Relaxed surfaces of Mo16N21 (P-62m)

Miller indices refer to the conventional cell with roughly a = 4.9 Å, c = 17.8 Å. A slab's termination, or an adsorbate's site, needn't be the most stable one. Unless it was free, the lattice is the bulk crystal's, which may come from another functional.

A (0001) slab (16 Mo and 21 N atoms), relaxed in r2SCAN:
37
Lattice="4.9366 0 0 -2.4683 4.2753 0 0 0 30.9621" pbc="T T F"
N 3.306 0 7.412
N 0.815 1.412 7.412
N -1.653 2.863 7.412
Mo 2.468 1.425 8.491
Mo 0 2.85 8.491
Mo 0 0 8.607
N 3.268 0 9.926
N 0.834 1.445 9.926
N -1.634 2.83 9.926
Mo 2.468 1.425 11.295
Mo 0 2.85 11.295
N 1.633 0 12.772
N -0.816 1.414 12.772
N 1.652 2.861 12.772
Mo 0 0 14.038
Mo 2.468 1.425 14.068
Mo 0 2.85 14.068
N 1.656 0 15.481
N -0.828 1.434 15.481
N 1.64 2.841 15.481
Mo 0 0 16.924
Mo 2.468 1.425 16.894
Mo 0 2.85 16.894
N 1.633 0 18.19
N -0.816 1.414 18.19
N 1.652 2.861 18.19
Mo 2.468 1.425 19.667
Mo 0 2.85 19.667
N 3.268 0 21.036
N 0.834 1.445 21.036
N -1.634 2.83 21.036
Mo 0 0 22.355
Mo 2.468 1.425 22.471
Mo 0 2.85 22.471
N 3.306 0 23.55
N 0.815 1.412 23.55
N -1.653 2.863 23.55

A (0001) slab with F added as an adsorbate (1 F, 48 Mo and 63 N atoms), relaxed in r2SCAN with the first 60 atoms held:
112
Lattice="0 8.5505 0 -7.405 4.2753 0 0 0 30.9621" pbc="T T F"
N -1.653 2.863 6.162
N -4.099 4.275 6.162
N -6.59 5.688 6.162
N -1.653 5.688 6.162
N -4.121 7.138 6.162
N -6.568 8.551 6.162
N -1.631 8.551 6.162
N -4.121 9.963 6.162
N -6.59 11.413 6.162
Mo -2.468 1.425 7.241
Mo -4.937 2.85 7.241
Mo 0 2.85 7.241
Mo -4.937 5.7 7.241
Mo 0 5.7 7.241
Mo -2.468 7.125 7.241
Mo 0 0 7.357
Mo -2.468 4.275 7.357
Mo -4.937 8.551 7.357
N -1.634 2.83 8.676
N -4.137 4.275 8.676
N -6.571 5.721 8.676
N -1.634 5.721 8.676
N -4.102 7.105 8.676
N -6.605 8.551 8.676
N -1.669 8.551 8.676
N -4.102 9.996 8.676
N -6.571 11.381 8.676
Mo -2.468 1.425 10.045
Mo -4.937 2.85 10.045
Mo 0 2.85 10.045
Mo -4.937 5.7 10.045
Mo 0 5.7 10.045
Mo -2.468 7.125 10.045
N -0.816 1.414 11.522
N -3.285 2.861 11.522
N -5.772 4.275 11.522
N -0.835 4.275 11.522
N -3.285 5.689 11.522
N -5.753 7.136 11.522
N -0.816 7.136 11.522
N -3.304 8.551 11.522
N -5.753 9.965 11.522
Mo 0 0 12.788
Mo -2.468 1.425 12.818
Mo -4.937 2.85 12.818
Mo 0 2.85 12.818
Mo -2.468 4.275 12.788
Mo -4.937 5.7 12.818
Mo 0 5.7 12.818
Mo -2.468 7.125 12.818
Mo -4.937 8.551 12.788
N -0.828 1.434 14.231
N -3.296 2.841 14.231
N -5.749 4.275 14.231
N -0.812 4.275 14.231
N -3.296 5.709 14.231
N -5.765 7.116 14.231
N -0.828 7.116 14.231
N -3.281 8.551 14.231
N -5.765 9.985 14.231
Mo -4.937 2.85 15.627
Mo -4.935 5.704 15.642
Mo -0.004 5.7 15.642
Mo -2.468 7.125 15.634
Mo -2.466 9.972 15.642
Mo -0.005 0.003 15.675
Mo 0 2.85 15.688
Mo -2.463 4.278 15.675
Mo -4.937 8.544 15.675
N -3.289 2.862 16.929
N -5.77 4.271 16.929
N -3.275 5.692 16.931
N -0.824 7.143 16.931
N -3.306 8.541 16.931
N -5.751 9.968 16.929
N -0.83 1.415 16.956
N -0.828 4.287 16.956
N -5.747 7.124 16.956
Mo -2.466 1.441 18.412
Mo -4.937 2.85 18.372
Mo -4.951 5.695 18.412
Mo -2.468 7.125 18.388
Mo -7.393 9.966 18.412
Mo 0 2.85 18.632
N -1.746 2.815 19.727
N -4.115 4.278 19.739
N -6.501 5.631 19.727
N -6.563 8.655 19.727
N -4.111 9.975 19.739
N -6.584 11.398 19.739
N -1.631 5.732 19.781
N -4.093 7.097 19.781
N -1.681 8.547 19.781
Mo -4.937 2.85 21.069
Mo -7.392 4.277 21.068
Mo -2.473 4.264 21.068
Mo -4.944 8.561 21.068
Mo -4.907 5.677 21.218
Mo -2.468 7.125 21.152
Mo -7.4 10.014 21.218
Mo -2.504 9.961 21.218
N -4.095 4.28 22.233
N -4.119 9.957 22.233
N -6.596 11.414 22.233
N -1.637 5.634 22.283
N -4.176 7.151 22.283
N -1.593 8.591 22.283
N -1.693 2.869 22.402
N -6.575 5.65 22.402
N -6.542 8.582 22.402
Mo 0 2.85 23.055
F 0 2.85 24.903

A (0001) slab (48 Mo and 63 N atoms), relaxed in r2SCAN with the first 60 atoms held:
111
Lattice="0 8.5505 0 -7.405 4.2753 0 0 0 30.9621" pbc="T T F"
N -1.653 2.863 6.162
N -4.099 4.275 6.162
N -6.59 5.688 6.162
N -1.653 5.688 6.162
N -4.121 7.138 6.162
N -6.568 8.551 6.162
N -1.631 8.551 6.162
N -4.121 9.963 6.162
N -6.59 11.413 6.162
Mo -2.468 1.425 7.241
Mo -4.937 2.85 7.241
Mo 0 2.85 7.241
Mo -4.937 5.7 7.241
Mo 0 5.7 7.241
Mo -2.468 7.125 7.241
Mo 0 0 7.357
Mo -2.468 4.275 7.357
Mo -4.937 8.551 7.357
N -1.634 2.83 8.676
N -4.137 4.275 8.676
N -6.571 5.721 8.676
N -1.634 5.721 8.676
N -4.102 7.105 8.676
N -6.605 8.551 8.676
N -1.669 8.551 8.676
N -4.102 9.996 8.676
N -6.571 11.381 8.676
Mo -2.468 1.425 10.045
Mo -4.937 2.85 10.045
Mo 0 2.85 10.045
Mo -4.937 5.7 10.045
Mo 0 5.7 10.045
Mo -2.468 7.125 10.045
N -0.816 1.414 11.522
N -3.285 2.861 11.522
N -5.772 4.275 11.522
N -0.835 4.275 11.522
N -3.285 5.689 11.522
N -5.753 7.136 11.522
N -0.816 7.136 11.522
N -3.304 8.551 11.522
N -5.753 9.965 11.522
Mo 0 0 12.788
Mo -2.468 1.425 12.818
Mo -4.937 2.85 12.818
Mo 0 2.85 12.818
Mo -2.468 4.275 12.788
Mo -4.937 5.7 12.818
Mo 0 5.7 12.818
Mo -2.468 7.125 12.818
Mo -4.937 8.551 12.788
N -0.828 1.434 14.231
N -3.296 2.841 14.231
N -5.749 4.275 14.231
N -0.812 4.275 14.231
N -3.296 5.709 14.231
N -5.765 7.116 14.231
N -0.828 7.116 14.231
N -3.281 8.551 14.231
N -5.765 9.985 14.231
Mo -4.937 2.85 15.626
Mo -4.936 5.704 15.642
Mo -0.004 5.699 15.642
Mo -2.468 7.125 15.633
Mo -2.465 9.973 15.642
Mo -0.005 0.002 15.678
Mo 0 2.85 15.687
Mo -2.464 4.279 15.678
Mo -4.936 8.545 15.678
N -3.289 2.862 16.931
N -5.771 4.271 16.931
N -3.276 5.692 16.932
N -0.823 7.142 16.932
N -3.305 8.542 16.932
N -5.75 9.968 16.931
N -0.828 1.414 16.958
N -0.829 4.285 16.958
N -5.747 7.126 16.958
Mo -2.461 1.441 18.411
Mo -4.937 2.85 18.372
Mo -4.954 5.699 18.411
Mo -2.468 7.125 18.387
Mo -7.395 9.961 18.411
Mo 0 2.85 18.629
N -1.744 2.811 19.743
N -4.111 4.279 19.74
N -6.499 5.635 19.743
N -6.567 8.655 19.743
N -4.112 9.972 19.74
N -6.586 11.401 19.74
N -1.636 5.734 19.782
N -4.089 7.1 19.782
N -1.68 8.542 19.782
Mo -4.937 2.85 21.071
Mo -7.391 4.268 21.068
Mo -2.481 4.267 21.068
Mo -4.937 8.566 21.068
Mo -4.901 5.679 21.202
Mo 0.001 5.742 21.202
Mo -2.468 7.125 21.161
Mo -2.504 9.955 21.202
N -4.097 4.281 22.239
N -4.118 9.958 22.239
N -6.596 11.413 22.239
N -1.635 5.645 22.29
N -4.167 7.144 22.29
N -1.603 8.587 22.29
N -1.699 2.874 22.416
N -6.576 5.642 22.416
N -6.535 8.585 22.416
Mo 0 2.85 23.004
